Relaxed structures from a DFT study of interstitial Cu at the Σ13 (510)[001] symmetric tilt grain boundary in diamond-cubic Si

They can include metastable forms and reference structures, such as a clean host or a free molecule. Learned potentials proposed many of the starting structures, and made any amorphous part.

A periodic cell (CuSi232, charge +1), relaxed in r2SCAN:
233
Lattice="10.8885 0 0 5.4442 13.8801 0 0 0 31.4618" pbc="T T T"
Si 5.043 6.424 0.219
Si 10.487 6.424 0.219
Si 5.8 10.143 0.283
Si 11.244 10.143 0.283
Si 4.025 8.535 0.517
Si 9.469 8.535 0.517
Si 3.29 4.963 0.94
Si 8.734 4.963 0.94
Si 5.905 2.295 1.011
Si 11.349 2.294 1.012
Si 6.967 6.302 1.736
Si 12.411 6.302 1.736
Si 8 12.914 1.991
Si 13.444 12.914 1.991
Si 6.304 11.194 2.307
Si 11.749 11.194 2.308
Si 4.543 3.694 2.412
Si 9.988 3.694 2.412
Si 8.399 8.023 2.608
Si 13.843 8.023 2.608
Si 1.579 1.04 2.746
Si 7.024 1.04 2.744
Si 9.872 12.28 3.317
Si 15.317 12.28 3.317
Si 5.808 5.304 3.487
Si 11.252 5.305 3.486
Si 3.052 2.572 3.846
Si 8.496 2.572 3.846
Si 7.229 9.67 3.83
Si 12.674 9.67 3.831
Si 4.367 6.983 4.291
Si 9.813 6.984 4.29
Si 0.252 0.057 4.41
Si 5.696 0.058 4.407
Si 1.763 4.222 4.98
Si 7.207 4.222 4.979
Si 8.599 11.182 4.975
Si 14.044 11.183 4.976
Si 5.783 8.576 5.359
Si 11.229 8.576 5.361
Si 4.378 1.601 5.531
Si 9.822 1.601 5.532
Si 7.148 12.815 5.941
Si 12.592 12.819 5.937
Si 3.078 5.899 5.957
Si 8.523 5.9 5.956
Si 5.79 3.192 6.56
Si 11.233 3.193 6.56
Si 4.496 10.136 6.563
Si 9.939 10.136 6.563
Si 7.131 7.493 6.992
Si 12.576 7.494 6.994
Si 3.042 0.498 7.094
Si 8.486 0.5 7.096
Si 4.429 4.842 7.558
Si 9.873 4.843 7.559
Si 5.818 11.773 7.601
Si 11.259 11.779 7.593
Si 8.532 9.056 8.104
Si 13.982 9.054 8.106
Si 1.706 2.1 8.153
Si 7.151 2.104 8.155
Si 5.77 6.446 8.611
Si 11.211 6.449 8.613
Si 9.855 13.336 8.713
Si 15.3 13.335 8.712
Si 12.661 10.699 9.135
Si 3.07 3.747 9.15
Si 8.512 3.754 9.154
Si 7.217 10.696 9.15
Si 5.799 1.048 9.757
Si 11.244 1.046 9.757
Si 4.432 8.013 9.758
Si 9.859 8.007 9.759
Si 7.099 5.343 10.184
Si 12.546 5.339 10.175
Si 8.504 12.26 10.349
Si 13.94 12.26 10.343
Si 4.483 2.722 10.738
Si 9.927 2.721 10.734
Si 5.871 9.647 10.736
Si 11.281 9.673 10.702
Si 3.011 6.859 11.289
Si 8.42 6.889 11.304
Si 7.09 13.848 11.427
Si 12.534 13.849 11.426
Si 5.778 4.368 11.872
Si 11.233 4.361 11.865
Si 4.506 11.182 11.869
Si 9.943 11.175 11.89
Si 3.091 1.638 12.238
Si 8.533 1.642 12.235
Si 12.58 8.522 12.276
Si 7.146 8.545 12.39
Si 4.31 5.898 12.982
Si 9.732 5.862 12.963
Si 5.677 12.813 13.117
Si 11.129 12.809 13.115
Si 1.826 3.248 13.315
Si 7.264 3.246 13.314
Si 14.546 9.644 13.415
Si 8.995 9.659 13.404
Si 5.302 7.894 13.737
Si 10.633 7.898 13.698
Si 4.248 0.644 13.995
Si 9.691 0.652 13.991
Cu 12.579 8.919 14.555
Si 3.189 4.648 14.715
Si 8.626 4.639 14.723
Si 6.013 1.984 14.792
Si 11.461 1.988 14.792
Si 6.75 12.301 15.21
Si 12.193 12.297 15.217
Si 8.52 10.692 15.445
Si 2.326 0.529 15.517
Si 7.774 0.531 15.516
Si 14.008 10.723 15.48
Si 5.087 3.743 16.024
Si 10.53 3.743 16.023
Si 11.248 7.44 15.97
Si 5.857 7.462 15.953
Si 6.867 5.348 16.257
Si 12.315 5.349 16.252
Si 7.591 8.938 16.676
Si 10.416 11.608 16.743
Si 13.086 8.937 16.814
Si 5.015 11.618 16.785
Si 3.958 7.553 17.497
Si 9.343 7.612 17.503
Si 2.882 0.978 17.731
Si 8.327 0.981 17.731
Si 4.579 2.696 18.05
Si 10.026 2.698 18.052
Si 6.353 10.194 18.169
Si 11.75 10.229 18.179
Si 2.483 5.86 18.356
Si 7.929 5.864 18.355
Si 9.304 12.856 18.492
Si 14.744 12.86 18.499
Si 1.012 1.611 19.062
Si 6.457 1.613 19.061
Si 5.088 8.585 19.246
Si 10.518 8.591 19.25
Si 3.655 4.214 19.579
Si 9.102 4.22 19.577
Si 7.839 11.322 19.601
Si 13.276 11.324 19.602
Si 6.522 6.903 20.047
Si 11.961 6.907 20.041
Si 10.633 13.837 20.156
Si 16.076 13.839 20.161
Si 2.281 2.706 20.725
Si 7.726 2.711 20.722
Si 9.118 9.671 20.742
Si 14.564 9.667 20.729
Si 5.096 5.313 21.111
Si 10.541 5.315 21.11
Si 6.504 12.292 21.281
Si 11.947 12.295 21.286
Si 3.735 1.075 21.689
Si 9.178 1.079 21.69
Si 7.807 7.988 21.714
Si 13.251 7.989 21.708
Si 6.386 3.755 22.312
Si 11.831 3.756 22.312
Si 5.095 10.698 22.309
Si 10.54 10.7 22.317
Si 3.751 6.395 22.748
Si 9.197 6.394 22.75
Si 7.841 13.394 22.846
Si 13.286 13.396 22.847
Si 5.064 2.117 23.35
Si 6.452 9.046 23.31
Si 11.899 9.046 23.31
Si 10.508 2.12 23.35
Si 2.341 4.835 23.859
Si 7.785 4.835 23.859
Si 9.174 11.789 23.906
Si 14.62 11.788 23.902
Si 5.117 7.44 24.366
Si 10.564 7.44 24.366
Si 1.027 0.559 24.461
Si 6.471 0.558 24.463
Si 3.663 3.197 24.895
Si 9.107 3.197 24.896
Si 7.816 10.136 24.901
Si 13.262 10.136 24.901
Si 6.457 5.877 25.519
Si 11.902 5.877 25.52
Si 5.084 12.844 25.503
Si 10.528 12.844 25.505
Si 3.782 8.543 25.93
Si 9.226 8.543 25.929
Si 2.374 1.638 26.098
Si 7.818 1.638 26.099
Si 5.004 4.244 26.483
Si 10.448 4.244 26.483
Si 6.397 11.165 26.481
Si 11.842 11.165 26.481
Si 7.908 6.998 27.05
Si 13.352 6.998 27.051
Si 3.791 0.047 27.169
Si 9.236 0.046 27.168
Si 6.374 2.732 27.629
Si 11.818 2.731 27.628
Si 5.109 9.514 27.614
Si 10.553 9.514 27.614
Si 7.797 12.246 27.974
Si 13.242 12.246 27.974
Si 3.732 5.341 28.142
Si 9.176 5.341 28.142
Si 6.581 7.981 28.714
Si 12.025 7.98 28.714
Si 5.205 1.085 28.851
Si 10.649 1.084 28.851
Si 9.062 10.636 29.048
Si 14.506 10.636 29.048
Si 1.856 4.255 29.152
Si 7.3 4.255 29.152
Si 5.604 5.975 29.469
Si 11.048 5.975 29.469
Si 6.637 13.244 29.724
Si 12.081 13.244 29.723
Si 7.7 9.235 30.447
Si 13.144 9.235 30.447
Si 4.871 11.904 30.52
Si 10.315 11.904 30.52
Si 4.135 1.595 30.943
Si 9.579 1.595 30.943
Si 2.361 3.203 31.176
Si 7.805 3.204 31.176
Si 8.562 13.364 31.241
Si 14.006 13.364 31.24

A periodic cell (CuSi232, charge +1), relaxed in r2SCAN:
233
Lattice="10.8885 0 0 5.4442 13.8801 0 0 0 31.4618" pbc="T T T"
Si 5.049 6.435 0.227
Si 10.494 6.435 0.227
Si 5.805 10.155 0.291
Si 11.249 10.155 0.291
Si 4.031 8.546 0.524
Si 9.475 8.546 0.524
Si 3.297 4.974 0.947
Si 8.741 4.974 0.947
Si 5.911 2.305 1.02
Si 11.355 2.305 1.02
Si 6.975 6.314 1.744
Si 12.419 6.314 1.744
Si 8.008 12.925 1.999
Si 13.452 12.925 1.999
Si 6.312 11.205 2.315
Si 11.757 11.204 2.316
Si 4.551 3.706 2.419
Si 9.995 3.706 2.419
Si 8.408 8.034 2.616
Si 13.852 8.034 2.616
Si 1.587 1.051 2.754
Si 7.032 1.051 2.753
Si 9.881 12.291 3.325
Si 15.325 12.291 3.325
Si 5.816 5.316 3.494
Si 11.261 5.316 3.494
Si 7.239 9.681 3.838
Si 12.684 9.681 3.839
Si 3.061 2.583 3.854
Si 8.505 2.583 3.853
Si 4.378 6.995 4.3
Si 9.823 6.995 4.3
Si 0.261 0.067 4.417
Si 5.706 0.067 4.417
Si 1.772 4.234 4.987
Si 7.217 4.234 4.987
Si 8.611 11.192 4.984
Si 14.055 11.193 4.984
Si 5.796 8.587 5.369
Si 11.241 8.586 5.37
Si 4.388 1.612 5.539
Si 9.831 1.612 5.538
Si 7.158 12.825 5.947
Si 12.602 12.826 5.947
Si 3.087 5.912 5.964
Si 8.532 5.912 5.964
Si 5.8 3.203 6.567
Si 11.242 3.204 6.566
Si 4.508 10.145 6.572
Si 9.951 10.145 6.571
Si 7.144 7.507 7.004
Si 12.588 7.505 7.007
Si 3.052 0.508 7.102
Si 8.496 0.508 7.102
Si 4.441 4.855 7.564
Si 9.884 4.855 7.565
Si 5.832 11.782 7.608
Si 11.273 11.782 7.606
Si 8.553 9.065 8.117
Si 13.996 9.065 8.117
Si 1.716 2.113 8.159
Si 7.162 2.113 8.162
Si 5.775 6.462 8.62
Si 11.22 6.458 8.624
Si 9.865 13.341 8.717
Si 15.31 13.341 8.715
Si 3.077 3.765 9.156
Si 8.522 3.764 9.159
Si 7.231 10.702 9.156
Si 12.671 10.702 9.152
Si 5.806 1.054 9.761
Si 11.251 1.056 9.758
Si 4.438 8.023 9.777
Si 9.881 8.022 9.777
Si 7.112 5.361 10.183
Si 12.558 5.356 10.187
Si 8.524 12.26 10.357
Si 13.965 12.259 10.35
Si 4.492 2.733 10.738
Si 9.941 2.736 10.741
Si 5.891 9.653 10.743
Si 11.335 9.652 10.742
Si 2.983 6.905 11.308
Si 8.43 6.902 11.309
Si 7.097 13.847 11.421
Si 12.551 13.853 11.42
Si 5.773 4.396 11.863
Si 11.234 4.385 11.875
Si 4.51 11.16 11.884
Si 9.963 11.161 11.889
Si 3.072 1.662 12.225
Si 8.536 1.655 12.233
Si 7.161 8.556 12.405
Si 12.605 8.559 12.405
Si 4.311 5.928 12.972
Si 9.768 5.926 12.968
Si 5.684 12.805 13.1
Si 11.17 12.783 13.111
Si 1.83 3.267 13.327
Si 7.297 3.312 13.286
Si 9.04 9.639 13.415
Si 14.48 9.643 13.417
Si 5.29 7.926 13.736
Si 10.739 7.926 13.737
Si 4.272 0.62 13.909
Si 9.694 0.642 13.977
Si 6.097 1.988 14.74
Si 3.19 4.684 14.716
Si 8.655 4.686 14.711
Si 11.423 2.014 14.781
Si 6.732 12.236 15.189
Si 12.204 12.289 15.222
Si 8.539 10.675 15.446
Si 13.973 10.677 15.45
Si 2.184 0.491 15.54
Si 7.801 0.508 15.512
Si 5.132 3.825 16.021
Si 10.527 3.767 16.028
Si 5.839 7.479 15.953
Si 11.287 7.474 15.953
Cu 4.165 1.623 16.052
Si 6.92 5.398 16.254
Si 12.308 5.366 16.256
Si 7.599 8.929 16.684
Si 13.039 8.927 16.681
Si 4.976 11.585 16.756
Si 10.428 11.594 16.751
Si 3.92 7.591 17.481
Si 9.37 7.595 17.481
Si 8.337 0.979 17.727
Si 2.79 0.893 17.809
Si 10.009 2.716 18.049
Si 4.638 2.749 18.103
Si 6.344 10.193 18.158
Si 11.793 10.198 18.158
Si 2.476 5.882 18.351
Si 7.94 5.882 18.371
Si 9.311 12.816 18.51
Si 14.755 12.854 18.489
Si 6.481 1.602 19.078
Si 0.973 1.655 19.11
Si 5.074 8.589 19.235
Si 10.522 8.593 19.236
Si 3.62 4.238 19.594
Si 9.098 4.228 19.589
Si 7.826 11.302 19.61
Si 13.278 11.326 19.595
Si 6.511 6.912 20.045
Si 11.957 6.914 20.045
Si 10.628 13.839 20.161
Si 16.068 13.834 20.167
Si 7.735 2.713 20.741
Si 9.123 9.661 20.739
Si 14.565 9.674 20.73
Si 2.277 2.72 20.755
Si 5.097 5.317 21.114
Si 10.542 5.323 21.119
Si 6.506 12.294 21.287
Si 11.949 12.294 21.283
Si 3.735 1.079 21.698
Si 9.18 1.077 21.705
Si 7.803 7.989 21.715
Si 13.251 7.996 21.709
Si 6.384 3.759 22.32
Si 11.824 3.77 22.335
Si 5.092 10.702 22.314
Si 10.539 10.701 22.314
Si 3.749 6.401 22.752
Si 9.193 6.399 22.756
Si 7.84 13.397 22.853
Si 13.28 13.396 22.853
Si 6.453 9.052 23.313
Si 11.899 9.051 23.313
Si 5.062 2.123 23.359
Si 10.508 2.123 23.364
Si 2.342 4.847 23.873
Si 7.784 4.84 23.866
Si 9.177 11.792 23.908
Si 14.619 11.792 23.909
Si 5.118 7.447 24.37
Si 10.562 7.448 24.371
Si 1.03 0.564 24.471
Si 6.471 0.563 24.471
Si 3.663 3.205 24.904
Si 9.105 3.203 24.906
Si 7.816 10.143 24.906
Si 13.26 10.141 24.907
Si 6.457 5.885 25.526
Si 11.901 5.888 25.53
Si 5.083 12.85 25.509
Si 10.527 12.85 25.511
Si 3.783 8.55 25.935
Si 9.228 8.551 25.935
Si 2.375 1.645 26.107
Si 7.817 1.644 26.107
Si 5.005 4.252 26.491
Si 10.448 4.252 26.49
Si 6.399 11.173 26.487
Si 11.843 11.172 26.487
Si 7.91 7.007 27.056
Si 13.354 7.008 27.06
Si 3.793 0.054 27.176
Si 9.237 0.054 27.175
Si 6.376 2.74 27.637
Si 11.82 2.741 27.636
Si 5.111 9.522 27.62
Si 10.555 9.523 27.621
Si 7.799 12.255 27.98
Si 13.243 12.254 27.98
Si 3.735 5.351 28.149
Si 9.179 5.351 28.149
Si 6.584 7.99 28.72
Si 12.028 7.991 28.722
Si 5.207 1.093 28.859
Si 10.652 1.093 28.858
Si 9.065 10.646 29.055
Si 14.509 10.645 29.055
Si 1.858 4.264 29.159
Si 7.303 4.264 29.159
Si 5.608 5.985 29.476
Si 11.052 5.985 29.476
Si 6.641 13.254 29.731
Si 12.085 13.254 29.731
Si 7.705 9.244 30.454
Si 13.149 9.245 30.456
Si 4.875 11.913 30.527
Si 10.319 11.914 30.527
Si 4.14 1.606 30.951
Si 9.584 1.606 30.951
Si 2.366 3.215 31.184
Si 7.81 3.215 31.184
Si 8.566 13.375 31.248
Si 14.011 13.375 31.248

A periodic cell (CuSi232, charge +1), relaxed in r2SCAN:
233
Lattice="10.8885 0 0 5.4442 13.8801 0 0 0 31.4618" pbc="T T T"
Si 5.05 6.402 0.228
Si 10.494 6.402 0.229
Si 5.807 10.122 0.294
Si 11.251 10.122 0.294
Si 4.032 8.514 0.528
Si 9.476 8.514 0.526
Si 5.912 2.273 1.022
Si 11.355 2.272 1.022
Si 3.297 4.942 0.95
Si 8.741 4.941 0.952
Si 6.974 6.282 1.747
Si 12.419 6.281 1.747
Si 8.008 12.893 2.002
Si 13.451 12.895 2.001
Si 6.312 11.173 2.318
Si 11.756 11.172 2.318
Si 4.551 3.674 2.422
Si 9.995 3.673 2.424
Si 8.406 8.003 2.617
Si 13.852 8.001 2.62
Si 1.586 1.019 2.756
Si 7.031 1.02 2.757
Si 9.88 12.259 3.33
Si 15.325 12.262 3.326
Si 5.816 5.284 3.498
Si 11.259 5.284 3.497
Si 12.683 9.649 3.842
Si 7.239 9.65 3.842
Si 3.059 2.552 3.855
Si 8.504 2.551 3.86
Si 4.378 6.962 4.305
Si 9.82 6.965 4.3
Si 0.261 0.036 4.421
Si 5.704 0.037 4.42
Si 1.77 4.202 4.99
Si 7.215 4.202 4.992
Si 8.608 11.162 4.99
Si 14.053 11.165 4.983
Si 5.796 8.555 5.373
Si 11.236 8.555 5.371
Si 4.383 1.581 5.54
Si 9.832 1.579 5.545
Si 3.085 5.878 5.969
Si 8.532 5.882 5.966
Si 7.156 12.797 5.954
Si 12.601 12.797 5.95
Si 5.793 3.171 6.57
Si 11.244 3.173 6.573
Si 4.508 10.12 6.568
Si 9.951 10.114 6.577
Si 7.145 7.476 7.009
Si 12.582 7.472 7.005
Si 3.051 0.481 7.108
Si 8.497 0.475 7.109
Si 4.434 4.823 7.574
Si 9.883 4.825 7.567
Si 5.83 11.751 7.613
Si 11.269 11.759 7.609
Si 8.553 9.033 8.125
Si 13.979 9.048 8.102
Si 1.715 2.084 8.17
Si 7.152 2.076 8.162
Si 5.776 6.427 8.623
Si 11.22 6.426 8.63
Si 9.863 13.317 8.724
Si 15.306 13.305 8.728
Si 8.502 3.742 9.146
Si 3.097 3.713 9.179
Si 7.232 10.674 9.159
Si 12.67 10.685 9.156
Si 4.452 8.03 9.738
Si 5.814 1.019 9.773
Si 11.257 1.014 9.767
Si 9.884 7.988 9.79
Si 7.101 5.327 10.198
Si 12.567 5.316 10.188
Si 8.514 12.239 10.358
Si 13.962 12.231 10.372
Si 9.888 2.666 10.711
Si 11.318 9.645 10.739
Si 4.505 2.69 10.766
Si 5.889 9.637 10.751
Si 3.061 6.889 11.29
Si 8.42 6.874 11.315
Si 7.096 13.818 11.443
Si 12.54 13.815 11.444
Si 11.205 4.245 11.881
Si 5.793 4.345 11.892
Si 4.518 11.14 11.905
Si 9.954 11.155 11.896
Si 3.105 1.6 12.253
Si 8.531 1.61 12.261
Cu 11.898 6.423 12.401
Si 7.146 8.524 12.408
Si 12.629 8.647 12.431
Si 4.327 5.881 12.996
Si 9.671 5.866 13.026
Si 5.691 12.78 13.134
Si 11.135 12.779 13.136
Si 1.837 3.194 13.342
Si 7.273 3.223 13.337
Si 9 9.644 13.408
Si 14.529 9.621 13.466
Si 5.304 7.878 13.765
Si 10.689 7.947 13.8
Si 4.255 0.612 14.014
Si 9.697 0.614 14.009
Si 3.186 4.628 14.727
Si 11.465 1.943 14.818
Si 6.018 1.956 14.809
Si 8.632 4.593 14.776
Si 6.753 12.262 15.23
Si 12.2 12.265 15.229
Si 2.334 0.488 15.536
Si 7.774 0.497 15.532
Si 8.531 10.656 15.465
Si 13.979 10.664 15.481
Si 5.089 3.715 16.038
Si 10.55 3.706 16.048
Si 5.853 7.434 15.98
Si 11.287 7.439 15.99
Si 6.861 5.322 16.288
Si 12.311 5.327 16.268
Si 7.602 8.899 16.693
Si 13.048 8.899 16.696
Si 4.99 11.571 16.773
Si 10.433 11.567 16.764
Si 3.924 7.558 17.493
Si 9.361 7.56 17.502
Si 2.888 0.945 17.749
Si 8.333 0.948 17.745
Si 4.58 2.667 18.064
Si 10.03 2.665 18.072
Si 6.351 10.167 18.168
Si 11.792 10.168 18.168
Si 2.491 5.84 18.366
Si 7.932 5.837 18.377
Si 9.311 12.82 18.502
Si 14.755 12.825 18.505
Si 1.018 1.579 19.078
Si 6.461 1.583 19.072
Si 5.083 8.559 19.244
Si 10.527 8.559 19.247
Si 3.658 4.191 19.588
Si 9.105 4.191 19.593
Si 7.839 11.29 19.605
Si 13.282 11.291 19.604
Si 6.518 6.88 20.056
Si 11.964 6.878 20.051
Si 10.637 13.806 20.165
Si 16.08 13.805 20.17
Si 2.287 2.68 20.736
Si 7.73 2.679 20.735
Si 9.126 9.64 20.74
Si 14.571 9.64 20.737
Si 5.1 5.287 21.121
Si 10.547 5.287 21.122
Si 6.511 12.261 21.29
Si 11.955 12.263 21.289
Si 3.741 1.047 21.698
Si 9.183 1.048 21.7
Si 7.812 7.963 21.718
Si 13.256 7.962 21.715
Si 6.39 3.728 22.322
Si 11.836 3.728 22.324
Si 5.1 10.67 22.319
Si 10.544 10.671 22.319
Si 3.755 6.368 22.758
Si 9.2 6.368 22.758
Si 7.846 13.366 22.854
Si 13.29 13.365 22.855
Si 6.459 9.019 23.318
Si 11.904 9.019 23.316
Si 5.069 2.09 23.359
Si 10.512 2.091 23.36
Si 2.346 4.809 23.869
Si 7.79 4.809 23.868
Si 9.181 11.761 23.911
Si 14.625 11.76 23.911
Si 5.123 7.414 24.374
Si 10.568 7.415 24.374
Si 1.033 0.531 24.471
Si 6.477 0.531 24.471
Si 3.669 3.171 24.905
Si 9.112 3.171 24.905
Si 7.822 10.11 24.91
Si 13.266 10.11 24.909
Si 6.462 5.851 25.529
Si 11.906 5.851 25.529
Si 5.089 12.817 25.512
Si 10.533 12.818 25.513
Si 3.788 8.517 25.938
Si 9.232 8.518 25.938
Si 2.379 1.612 26.107
Si 7.823 1.612 26.107
Si 5.009 4.219 26.492
Si 10.453 4.219 26.492
Si 6.403 11.14 26.49
Si 11.847 11.139 26.49
Si 7.914 6.974 27.059
Si 13.358 6.973 27.06
Si 3.796 0.021 27.177
Si 9.241 0.021 27.177
Si 6.38 2.707 27.638
Si 11.824 2.707 27.638
Si 5.114 9.489 27.623
Si 10.559 9.489 27.623
Si 7.802 12.222 27.983
Si 13.247 12.222 27.983
Si 3.738 5.317 28.151
Si 9.182 5.317 28.152
Si 6.587 7.957 28.723
Si 12.031 7.957 28.724
Si 5.21 1.061 28.86
Si 10.655 1.061 28.86
Si 9.068 10.613 29.058
Si 14.512 10.612 29.058
Si 1.861 4.231 29.161
Si 7.306 4.231 29.161
Si 5.61 5.951 29.478
Si 11.054 5.951 29.479
Si 6.643 13.221 29.734
Si 12.087 13.221 29.733
Si 7.707 9.212 30.457
Si 13.151 9.212 30.458
Si 4.876 11.881 30.531
Si 10.321 11.881 30.53
Si 4.142 1.573 30.953
Si 9.586 1.573 30.953
Si 2.368 3.182 31.186
Si 7.812 3.182 31.186
Si 14.011 13.343 31.25
Si 8.568 13.342 31.251
